Relaxed surfaces of BaLa2ZnTeSe4 (I4/mcm)

Miller indices refer to the conventional cell with roughly a = 8.5 Å, c = 14.2 Å. A slab's termination, or an adsorbate's site, needn't be the most stable one. Unless it was free, the lattice is the bulk crystal's, which may come from another functional.

A (112) slab (6 Ba, 12 La, 24 Se, 6 Te and 6 Zn atoms), relaxed in r2SCAN+rVV10:
54
Lattice="9.2791 0 0 0 11.9898 0 0 0 29.5274" pbc="T T F"
Te 5.409 6.071 7.83
Se 7.573 2.357 8.357
Zn 0.563 2.794 8.523
Se 2.382 1.249 8.822
La 4.838 3.247 8.793
Se 1.813 4.753 9.037
Se 5.88 9.233 9.933
Se 1.064 9.005 10.098
Ba 8.079 6.086 10.21
La 3.496 7.042 10.164
La 3.386 10.886 10.395
Ba 8.011 11.822 10.377
Se 5.026 1.188 11.344
Se 4.971 4.789 11.469
La 2.329 3.024 11.62
Se 8.608 3.055 12.184
Zn 6.123 9.084 12.344
Te 1.483 0.061 12.496
Zn 6.221 2.953 12.475
Te 1.567 6.018 12.513
Se 3.76 9.014 12.914
La 0.785 8.998 13.253
Se 7.401 7.259 13.421
Se 7.393 10.796 13.559
Se 2.251 3.013 14.647
La 8.875 1.215 14.764
La 8.875 4.936 14.764
Ba 4.236 6.077 14.764
Ba 4.236 11.95 14.764
Se 6.221 3.013 14.88
Se 1.079 10.796 15.968
Se 1.07 7.259 16.107
La 7.686 8.998 16.274
Se 4.712 9.014 16.613
Te 6.989 0.061 17.032
Te 6.905 6.018 17.014
Zn 2.25 2.953 17.053
Zn 2.348 9.084 17.183
Se 9.142 3.055 17.343
La 6.143 3.024 17.908
Se 3.501 4.789 18.058
Se 3.446 1.188 18.183
La 5.086 10.886 19.132
Ba 0.46 11.822 19.15
Ba 0.393 6.086 19.317
La 4.976 7.042 19.364
Se 7.408 9.005 19.429
Se 2.592 9.233 19.594
Se 6.659 4.753 20.49
Se 6.09 1.249 20.706
La 3.633 3.247 20.734
Zn 7.908 2.794 21.004
Se 0.899 2.357 21.17
Te 3.062 6.071 21.698

A (312) slab (10 Ba, 20 La, 40 Se, 10 Te and 10 Zn atoms), relaxed in r2SCAN+rVV10 with the first 30 atoms held:
90
Lattice="9.2791 0 0 3.0656 21.8806 0 0 0 28.3369" pbc="T T F"
La 8.875 10.19 11.966
La 6.206 13.849 12.135
Se 6.473 17.066 12.093
Se 8.813 0.327 12.593
Se 6.101 3.992 12.845
Ba 4.236 9.569 12.915
Ba 5.769 20.509 12.915
Se 0.837 4.206 12.985
Se 7.405 7.871 13.236
Se 3.532 13.013 13.737
La 3.798 16.229 13.694
La 10.408 19.888 13.863
Se 10.099 16.678 13.988
Te 5.406 0.543 14.168
Zn 6.172 6.013 14.168
Te 6.939 11.483 14.168
Zn 7.705 16.953 14.168
Se 3.778 6.288 14.349
La 3.469 3.078 14.474
La 10.079 6.737 14.643
Se 10.346 9.953 14.6
Se 6.473 15.095 15.101
Ba 8.109 2.456 15.422
Ba 9.642 13.397 15.422
Se 3.761 18.76 15.352
Se 7.776 18.974 15.492
Se 1.999 0.758 15.743
Se 7.405 5.9 16.244
La 7.671 9.116 16.202
La 5.002 12.775 16.371
Se 11.549 18.105 8.211
Se 5.917 0.241 8.288
Ba 2.795 1.969 8.391
Se 8.622 9.333 8.49
Se 1.808 5.373 8.729
La 2.138 8.194 8.846
Te 7.158 15.046 8.764
Te 5.487 3.939 9.01
La 8.674 12.405 9.084
Se 5.279 20.397 9.116
Se 8.92 2.042 9.439
Zn 6.498 9.174 9.437
La 4.771 17.371 9.413
Zn 7.584 20.648 9.385
La 11.476 20.717 9.542
Se 4.807 7.76 10.084
Se 2.022 11.125 10.077
Ba 8.234 5.312 10.47
Se 6.284 11.351 10.468
Ba 9.704 16.713 10.642
Se 3.588 14.97 10.803
La 6.257 1.517 11.104
La 3.555 5.093 11.201
Se 8.885 19.943 11.254
Se 3.207 1.916 11.539
Zn 2.388 13.022 11.544
Zn 0.763 2.144 11.558
Te 1.454 7.653 11.693
Te 3.125 18.638 11.758
Se 9.206 13.411 11.856
Se 4.672 9.555 16.481
Te 1.473 4.328 16.579
Te 3.144 15.313 16.644
Zn 2.211 9.944 16.793
Zn 3.835 20.822 16.778
Se 10.671 21.05 16.798
Se 4.992 3.023 17.083
La 10.323 17.873 17.135
La 7.621 21.449 17.233
Se 10.289 7.995 17.534
Ba 4.173 6.253 17.695
Se 7.593 11.615 17.869
Ba 5.644 17.654 17.866
Se 2.576 11.841 18.26
Se 9.07 15.206 18.253
La 2.402 2.249 18.795
La 9.106 5.595 18.924
Zn 7.38 13.792 18.9
Se 4.958 20.924 18.898
Zn 6.293 2.318 18.952
Se 8.598 2.569 19.221
La 5.203 10.561 19.253
Te 8.391 19.027 19.327
La 2.46 14.772 19.49
Te 6.72 7.92 19.573
Se 2.79 17.593 19.608
Se 5.256 13.633 19.847
Ba 11.083 20.997 19.946
Se 4.895 0.844 20.049
Se 2.328 4.861 20.126

A (111) slab (8 Ba, 16 La, 32 Se, 8 Te and 8 Zn atoms), relaxed in r2SCAN+rVV10:
72
Lattice="11.9898 0 0 -5.9949 15.3814 0 0 0 26.8417" pbc="T T F"
Se 9.27 0.865 8.311
Ba -0.069 2.978 8.465
La 2.954 6.785 8.544
Zn -2.935 11.045 8.54
Se -0.976 12.324 8.606
Se 7.09 12.308 8.614
Te -0.15 6.445 8.651
Te 5.966 6.641 8.897
Se -2.974 8.891 9.369
La 1.105 14.207 9.548
Se 2.853 4.164 9.615
La 4.977 14.054 9.593
Se 3.013 11.849 9.987
Se 1.158 0.608 10.13
Se 4.954 0.623 10.204
La 8.919 6.205 10.27
Zn 8.942 1.977 10.476
Zn 3.078 1.959 10.762
Ba -0.116 9.8 10.773
Ba 6.129 9.814 10.79
La -2.929 13.637 10.76
Se 2.845 7.899 11.12
Se -1.285 3.605 11.248
Se 7.31 3.651 11.204
La 4.9 5.251 11.808
Se 2.994 15.31 11.832
La 1.079 5.349 11.949
Te 0.003 12.974 12.159
Te 6.089 13.035 12.236
Se -3.008 10.945 12.593
Se -1.227 7.155 12.657
Se 7.16 7.154 12.734
Se 2.937 2.934 12.944
La 3.031 12.559 13.053
Zn -3.017 8.676 13.285
Ba 6.004 0.89 13.427
Ba -0.009 0.959 13.415
Zn 3.017 8.554 13.557
La 8.959 4.671 13.788
Se -2.937 14.297 13.897
Se 4.83 10.076 14.108
Se 3.008 6.286 14.248
Se 1.227 10.075 14.185
Te 5.901 4.196 14.605
Te -0.003 4.257 14.682
La -1.079 11.882 14.892
Se 8.996 1.921 15.009
La 7.09 11.979 15.033
Se 1.285 13.625 15.593
Se 4.68 13.58 15.637
Se -2.845 9.332 15.721
La 2.929 3.594 16.081
Ba 0.116 7.431 16.069
Ba 5.861 7.417 16.051
Zn -3.078 15.272 16.08
Zn 3.047 15.254 16.365
Se 1.041 1.226 16.638
La 3.071 11.026 16.572
Se 4.837 1.241 16.711
Se 8.977 5.382 16.855
La 7.013 3.177 17.248
Se -2.853 13.066 17.227
La -1.105 3.024 17.294
Se 2.974 8.339 17.472
Te 6.024 10.59 17.945
Se 0.976 4.907 18.236
Se 4.899 4.923 18.228
Te 0.15 10.786 18.19
Zn 2.935 6.185 18.301
La -2.954 10.446 18.297
Ba 0.069 14.252 18.377
Se 8.715 0.984 18.53

A (001) slab (4 Ba, 8 La, 16 Se, 4 Te and 4 Zn atoms), relaxed in r2SCAN+rVV10 with the first 14 atoms held:
36
Lattice="8.4781 0 0 0 8.4781 0 0 0 29.965" pbc="T T F"
Te 0 0 13.056
La 2.921 1.318 13.056
La 7.16 2.921 13.056
Te 4.239 4.239 13.056
La 1.318 5.557 13.056
La 5.557 7.16 13.056
Se 5.51 1.271 14.983
Se 1.271 2.968 14.983
Se 7.207 5.51 14.983
Se 2.968 7.207 14.983
Ba 0 0 16.597
Zn 4.239 0 16.597
Zn 0 4.239 16.597
Ba 4.239 4.239 16.597
Se 2.806 1.487 7.939
Se 1.433 5.726 7.939
Ba 3.833 4.154 9.47
Ba 0.406 8.393 9.47
Zn 3.869 0.485 9.651
Zn 0.37 4.724 9.651
Se 5.631 1.218 11.061
Se 7.086 5.457 11.061
Se 1.182 3.001 11.178
Se 3.057 7.24 11.178
Se 7.173 2.762 18.024
Se 5.544 7.001 18.024
Se 3.154 1.421 18.25
Se 1.085 5.66 18.25
La 1.221 3.085 19.831
La 3.018 7.324 19.831
La 5.919 1.902 20.516
La 6.798 6.141 20.516
Te 0.268 0.153 20.765
Te 3.971 4.392 20.765
Se 7.782 3.79 21.855
Se 4.935 8.029 21.855

A (102) slab (8 Ba, 16 La, 32 Se, 8 Te and 8 Zn atoms), relaxed in r2SCAN+rVV10 with the first 36 atoms held:
72
Lattice="8.4781 0 0 0 22.0943 0 0 0 25.6428" pbc="T T F"
La 2.921 1.011 10.618
La 5.557 12.058 10.618
Se 5.51 8.836 10.799
Se 2.968 19.884 10.799
Se 1.271 3.513 11.038
Se 7.207 14.56 11.038
Te 0 0 11.463
Zn 0 5.524 11.463
Ba 4.239 5.524 11.463
Te 0 11.047 11.463
Zn 0 16.571 11.463
Ba 4.239 16.571 11.463
Se 1.271 7.535 11.887
Se 7.207 18.582 11.887
Se 5.51 2.211 12.126
Se 2.968 13.258 12.126
La 2.921 10.036 12.307
La 5.557 21.083 12.307
La 7.16 8.805 13.335
La 1.318 19.852 13.335
Se 7.207 5.583 13.517
Se 1.271 16.63 13.517
Se 2.968 0.259 13.756
Se 5.51 11.306 13.756
Ba 0 2.27 14.18
Zn 4.239 2.27 14.18
Te 4.239 7.794 14.18
Ba 0 13.318 14.18
Zn 4.239 13.318 14.18
Te 4.239 18.841 14.18
Se 2.968 4.281 14.604
Se 5.51 15.329 14.604
Se 1.271 10.005 14.844
Se 7.207 21.052 14.844
La 1.318 6.783 15.025
La 7.16 17.83 15.025
Se 0.914 1.33 8.029
Se 7.564 12.377 8.029
Se 2.674 6.921 8.051
Se 5.804 17.968 8.051
La 1.549 4.238 8.186
La 6.929 15.285 8.186
Te 4.356 3.233 8.617
Te 4.122 14.28 8.617
Ba 0.08 8.691 9.002
Ba 8.398 19.738 9.002
Zn 3.81 8.57 9.149
Zn 4.668 19.617 9.149
Se 7.4 5.469 9.243
Se 1.078 16.516 9.243
Se 2.978 10.767 9.277
Se 5.5 21.814 9.277
La 7.14 2.277 9.651
La 1.338 13.324 9.651
La 5.577 5.517 15.992
La 2.901 16.565 15.992
Se 5.317 2.325 16.4
Se 7.217 8.074 16.366
Se 3.161 13.372 16.4
Se 1.261 19.122 16.366
Zn 8.049 10.271 16.494
Zn 0.429 21.318 16.494
Ba 4.319 10.15 16.64
Ba 4.159 21.197 16.64
Te 8.361 4.561 17.026
Te 0.117 15.609 17.026
La 2.69 3.556 17.456
La 5.788 14.603 17.456
Se 1.565 0.873 17.592
Se 3.325 6.464 17.614
Se 6.913 11.92 17.592
Se 5.153 17.511 17.614

A (213) slab (8 Ba, 16 La, 32 Se, 8 Te and 8 Zn atoms), relaxed in r2SCAN+rVV10 with the first 35 atoms held:
72
Lattice="9.2791 0 0 3.8731 18.5577 0 0 0 29.151" pbc="T T F"
Zn 0.766 1.777 12.358
Se 8.813 6.101 12.382
Ba 2.703 11.056 12.358
La 7.343 12.154 12.638
Se 7.651 1.695 12.677
Se 5.872 18.335 12.926
La 6.139 7.8 12.998
Se 9.975 13.992 12.973
Te 5.406 4.682 13.097
La 4.673 1.563 13.197
Se 4.71 13.929 13.221
Se 8.813 9.586 13.269
Se 3.161 7.668 13.517
La 7.343 15.766 13.557
Se 1.999 3.262 13.813
Zn 10.045 7.586 13.836
Ba 11.982 16.865 13.836
Te 5.406 10.491 14.576
Ba 8.109 4.117 15.315
Zn 10.045 13.396 15.315
Se 8.813 17.721 15.338
La 3.469 5.216 15.594
Se 7.651 13.315 15.634
Se 6.101 7.054 15.93
Se 11.278 11.396 15.882
La 2.265 0.862 15.954
Te 5.406 16.301 16.054
Se 4.94 2.648 16.225
Se 10.116 6.991 16.178
La 4.673 13.183 16.153
Se 8.567 0.73 16.474
La 3.469 8.828 16.513
Zn 6.172 0.648 16.793
Ba 8.109 9.927 16.793
Se 11.278 14.882 16.769
Se 9.402 17.166 8.116
Te 9.15 5.819 8.531
Ba 6.702 18.218 9.627
La 7.175 0.397 9.765
Se 0.517 2.135 9.912
La 9.879 14.916 9.876
Te 9.401 11.782 9.954
Se 12.605 16.381 9.992
Se 4.898 2.322 10.128
Se 5.853 6.753 10.068
La 8.601 8.493 10.131
Se 2.162 8.573 10.114
Zn 4.431 8.599 10.069
La 7.423 4.216 10.577
Ba 2.549 5.277 10.739
Se 7.021 14.703 10.677
Se 5.884 10.261 10.876
Zn 4.791 15.099 11.166
Te 9.325 17.403 11.803
Te 1.485 3.549 17.381
Zn 6.026 5.914 17.971
Ba 8.205 15.954 18.077
Se 5.039 10.827 18.316
La 12.785 16.892 18.374
Se 3.792 6.302 18.559
La 11.389 12.251 18.779
Se 2.039 0.057 19.087
Se 7.429 4.575 19.207
La 10.199 6.059 19.201
Zn 6.342 12.613 19.232
Se 6.473 0.041 19.266
Te 10.595 9.272 19.267
Se 4.528 14.208 19.334
La 9.055 2.067 19.427
Se 8.636 12.999 19.441
Ba 4.128 2.847 19.481
Se 1.416 3.829 21.043

A (305) slab (12 Ba, 24 La, 48 Se, 12 Te and 12 Zn atoms), relaxed in r2SCAN+rVV10 with the first 41 atoms held:
108
Lattice="8.4781 0 0 -4.239 30.0116 0 0 0 28.7254" pbc="T T F"
Se 2.968 4.548 12.102
La 1.318 7.077 12.294
La 2.921 16.947 12.429
Te 0 27.018 12.362
Se 1.271 19.476 12.622
Se 2.968 29.28 12.822
Se 2.968 13.754 12.902
Zn 0 21.517 12.862
Ba 4.239 21.517 12.862
Se 1.271 23.558 13.102
La 2.921 26.087 13.295
La 5.557 5.945 13.43
Te 0 16.016 13.362
Se 7.207 8.474 13.622
Se 5.51 18.278 13.823
Se 5.51 2.752 13.902
Zn 0 10.515 13.862
Ba 4.239 10.515 13.862
Se -1.271 12.556 14.103
La 5.557 15.085 14.295
Te 0 5.014 14.363
La -1.318 24.955 14.43
Se -2.968 27.484 14.623
Se 2.968 7.276 14.823
Se -1.271 21.762 14.903
Ba 0 29.525 14.863
Zn 4.239 29.525 14.863
Se 1.271 1.555 15.103
La 2.921 4.084 15.296
La 1.318 13.953 15.431
Te 4.239 24.024 15.363
Se 2.968 16.482 15.623
Se 1.271 26.286 15.823
Se 1.271 10.76 15.903
Ba 0 18.523 15.863
Zn 4.239 18.523 15.863
Se 2.968 20.564 16.104
La 1.318 23.093 16.296
La 7.16 2.951 16.431
Te 4.239 13.022 16.363
Se 5.51 5.48 16.623
Se 5.235 8.414 7.861
Se 1.623 3.571 8.3
Te 0.472 11.284 8.276
La 2.68 0.986 8.793
Se -0.883 28.038 8.774
Ba 4.241 5.55 9.082
Te 4.085 29.915 9.053
Se 1.325 7.466 9.17
La 3.103 9.888 9.246
Se 2.657 22.601 9.241
Zn 0.445 5.282 9.259
Se 5.361 2.111 9.703
La 1.567 19.924 9.696
La -1.249 9.036 9.825
Se 0.946 17.055 9.828
Ba 0.1 24.39 10.112
Zn 3.819 24.282 10.244
Se 2.95 26.486 10.204
Te 4.376 19.026 10.274
La 1.352 29.088 10.368
Se 5.444 11.402 10.594
Se -1.054 21.261 10.655
Se 7.187 5.576 10.821
Ba -0.09 13.268 10.984
La -2.868 27.886 11.035
Se 5.5 15.57 11.191
Zn 4.634 13.421 11.258
La -1.314 18.107 11.349
Te 4.33 7.984 11.465
Se 2.746 0.472 11.788
Ba -0.159 2.46 11.757
Zn 4.202 2.476 11.78
Se -2.907 24.669 11.796
Se 1.373 10.219 11.888
Ba 0.116 7.702 16.671
Zn 4.208 7.564 16.914
Se 5.697 9.524 16.955
Se -1.344 15.374 16.973
Te 4.227 1.998 17.235
Se 3.113 29.621 17.205
La -2.905 21.9 17.357
Zn -0.433 26.71 17.394
La -1.351 12.118 17.631
Se -1.281 24.541 17.555
Ba 4.389 26.45 17.603
Se 1.22 4.367 17.932
Se 5.305 18.835 18.088
La 2.908 10.929 18.341
La 1.367 1.221 18.414
Zn 0.429 15.733 18.492
Te -0.118 21.128 18.518
Se -1.338 28.523 18.512
Se 1.289 13.532 18.577
Ba 4.135 15.645 18.576
Se 3.335 23.089 18.872
La 2.685 20.131 19.016
Se 3.151 7.829 19.064
Se 1.572 17.495 19.414
La 5.2 0.275 19.486
Se 7.26 2.385 19.645
Zn -0.496 4.706 19.561
Ba 4.179 4.655 19.591
Te 0.186 9.999 19.605
La 5.847 8.975 19.899
Se 5.169 11.889 19.966
Se 3.085 1.639 20.749
Se 6.767 6.277 20.689

A (215) slab (10 Ba, 20 La, 40 Se, 10 Te and 10 Zn atoms), relaxed in r2SCAN+rVV10 with the first 41 atoms held:
90
Lattice="15.161 0 0 -3.3086 14.7956 0 0 0 28.8271" pbc="T T F"
Te 5.679 2.738 12.144
Se 1.934 3.065 12.076
La 7.761 5.173 12.068
La 3.597 0.303 12.221
Se 9.424 2.41 12.212
Se 3.034 13.844 12.439
La 12.342 11.81 12.497
Ba -0.716 5.432 12.711
Se -1.234 9.004 12.666
Zn 5.21 12.83 12.711
Se 10.846 5.643 12.893
Te 8.05 8.126 13.279
Se 5.253 10.609 13.665
Zn 10.889 3.422 13.846
Ba 1.654 10.82 13.846
Se 2.172 7.248 13.891
Se 13.065 2.407 14.119
La 3.757 4.441 14.061
La 0.65 1.154 14.337
Se 6.675 13.841 14.345
Te 10.42 13.514 14.414
La 8.338 11.079 14.49
Se -0.996 13.187 14.482
Se 11.083 9.825 14.708
La 5.231 7.791 14.766
Se 6.816 4.985 14.936
Ba 7.333 1.412 14.981
Zn -1.901 8.81 14.981
Se 3.734 1.623 15.162
Te 0.938 4.107 15.548
Se 13.303 6.59 15.934
Ba 9.704 6.801 16.116
Zn 0.469 14.198 16.116
Se 10.222 3.228 16.161
La 11.807 0.422 16.33
Se 2.645 13.184 16.388
Se -0.436 9.822 16.615
La 5.391 11.93 16.606
Te 3.309 9.495 16.683
La 1.227 7.06 16.76
Se 7.053 9.167 16.751
Se 5.058 7.338 8.254
Te 10.384 1.52 8.493
Zn 7.023 6.306 8.714
Se 7.523 4.013 9.172
Se 4.985 0.357 9.273
Te 12.631 7.135 9.419
Ba 4.088 4.499 9.518
La 10.715 4.359 9.799
Se 8.947 7.094 9.861
La 2.741 12.54 9.873
La -0.004 8.805 10.03
La 7.735 1.191 10.112
Se 1.287 6.221 10.107
Se 5.735 12.948 10.305
Se 13.3 3.257 10.441
Ba 6.277 9.399 10.513
Te -0.319 12.037 10.514
Se 2.851 9.757 10.789
Zn 0.021 2.137 11.018
Ba 11.92 0.203 11.352
Zn 2.819 7.412 11.461
Se 9.639 11.161 11.48
Se -2.779 14.683 11.473
La 10.814 8.374 11.742
Se 5 6.461 12.006
Se 3.994 5.815 16.906
La 13.354 3.771 16.998
Ba 12.101 12.191 17.058
Zn 6.211 4.844 17.3
Se 14.513 1.044 17.421
Se 8.447 12.342 17.394
Zn 8.989 10.082 17.822
Se 6.075 2.514 18.156
Te 9.287 0.178 18.364
Ba 2.706 3.07 18.351
La 1.385 11.094 18.514
Se 11.007 9.325 18.642
Se -0.067 13.843 18.581
La 8.968 3.381 18.754
Se 7.721 5.995 18.753
La 13.288 7.584 18.797
Se 0.069 5.153 18.934
La 2.939 14.509 18.952
Ba 5.053 7.783 19.281
Te 11.529 5.035 19.404
Se 3.974 11.852 19.604
Se 0.857 8.514 19.878
Zn 1.732 6.305 20.25
Se 3.695 5.271 20.728

A (215) slab (16 Ba, 32 La, 64 Se, 16 Te and 16 Zn atoms), relaxed in r2SCAN+rVV10 with the first 37 atoms held:
144
Lattice="15.161 0 0 -3.3086 14.7956 0 0 0 35.6355" pbc="T T F"
Te 0.938 4.107 15.548
Se 13.303 6.59 15.934
Ba 9.704 6.801 16.116
Zn 0.469 14.198 16.116
Se 10.222 3.228 16.161
La 11.807 0.422 16.33
Se 2.645 13.184 16.388
Se -0.436 9.822 16.615
La 5.391 11.93 16.606
Te 3.309 9.495 16.683
La 1.227 7.06 16.76
Se 7.053 9.167 16.751
La 13.28 3.772 17.036
Se 3.972 5.806 16.978
Se 14.865 0.965 17.205
Zn 6.148 4.791 17.25
Ba 12.074 12.189 17.25
Se 8.475 12.4 17.432
Te 8.988 0.087 17.818
Se 6.192 2.571 18.204
Ba 2.592 2.781 18.385
Zn 8.519 10.179 18.385
Se -0.199 14.005 18.43
La 1.387 11.198 18.6
Se 10.695 9.164 18.658
Se 7.614 5.803 18.884
La -1.721 7.911 18.876
La 9.276 3.04 19.029
Se -0.058 5.148 19.021
Te 11.358 5.475 18.952
Se 12.021 1.787 19.247
La 2.86 14.548 19.305
Zn 14.198 0.772 19.52
Ba 4.963 8.169 19.52
Se 4.445 11.742 19.475
Se 1.364 8.38 19.701
Te -1.432 10.864 20.087
Se 5.086 7.357 8.238
Te 10.448 1.539 8.504
Zn 7.046 6.319 8.708
Se 5.131 0.268 9.106
Se 7.538 4.027 9.17
Te 12.598 7.13 9.434
Ba 4.095 4.568 9.529
La 10.725 4.388 9.809
Se 8.933 7.103 9.912
La -0.034 8.791 10.031
La 2.745 12.449 9.974
La 7.806 1.218 10.077
Se 1.259 6.189 10.141
Te -0.428 12.006 10.308
Se 5.67 12.999 10.268
Se 13.277 3.261 10.522
Ba 6.241 9.335 10.571
Se 2.817 9.689 10.821
Zn 0.031 2.193 11.093
Ba 11.944 0.254 11.441
Se -2.869 14.684 11.387
Zn 2.777 7.351 11.54
Se 9.609 11.168 11.472
La 3.567 0.224 11.644
La 10.801 8.391 11.79
Se 2.066 2.968 12.019
Se 4.998 6.434 12.031
Te 5.64 2.656 12.115
La 7.791 5.143 12.089
Se 9.43 2.452 12.251
Se -1.324 9.068 12.647
La 12.311 11.89 12.555
Zn 5.107 12.844 12.608
Ba -0.823 5.484 12.686
Se 2.749 13.635 12.673
Se 10.889 5.654 12.908
Te 8.035 8.116 13.347
Se 5.282 10.642 13.707
Zn 10.968 3.427 13.833
Se 2.155 7.271 13.942
Ba 1.595 10.759 13.881
La 3.776 4.39 14.109
Se 13.107 2.395 14.243
La 0.812 1.122 14.325
La 8.373 11.133 14.274
Se 6.614 13.859 14.289
Se -0.871 13.193 14.353
Te 10.419 13.582 14.417
La 5.214 7.79 14.792
Se 11.076 9.874 14.825
Ba 7.276 1.391 14.933
Se 6.829 4.937 14.961
Zn -1.949 8.811 14.993
Se 3.739 1.685 15.369
Ba 7.433 13.568 20.524
Zn 1.421 6.161 20.618
Se 10.903 13.372 20.569
Se 7.858 10.032 20.706
La 9.454 7.149 20.807
Se 3.587 5.152 20.915
Te 4.223 1.443 21.182
La 6.307 3.877 21.241
La -1.248 13.848 21.246
Se 0.345 1.796 21.343
Se 8.012 1.107 21.407
La 10.936 10.517 21.488
Se 1.552 12.578 21.529
Ba 13.024 4.166 21.687
Se 12.539 7.676 21.738
Zn 3.728 11.565 21.765
Se 9.374 4.329 22.052
Te 6.643 6.877 22.307
Se 3.713 9.315 22.76
Ba 0.259 9.523 22.896
Se 11.819 1.223 23.032
Se 0.83 5.926 23.008
Zn 9.466 2.113 23.097
La 2.346 3.097 23.069
La 6.866 9.846 23.478
Se 5.108 12.521 23.528
Se 9.699 8.557 23.645
Se -2.431 11.936 23.649
Te 9.072 12.192 23.567
La 3.896 6.509 23.819
La 11.158 14.708 23.802
Ba 5.909 0.125 23.883
Zn 11.918 7.593 24.102
Se 2.395 0.289 24.22
Se 5.096 3.766 24.167
Zn -0.439 12.795 24.599
Se 11.812 5.27 24.939
Ba 8.432 5.86 25.117
Te -0.073 2.913 25.33
La 7.093 13.802 25.284
Se 8.997 1.741 25.482
Se -1.701 8.726 25.533
Se 1.546 12.054 25.482
La -0.453 6.103 25.582
La 3.825 10.329 25.639
La 11.969 2.482 25.672
Se 5.802 7.934 25.677
Ba 10.785 10.445 26.092
Te 2.113 7.731 26.265
Se 9.636 14.629 26.474
Se 6.528 11.295 26.743
Zn 7.433 9.094 27.031
Se 9.365 7.997 27.521
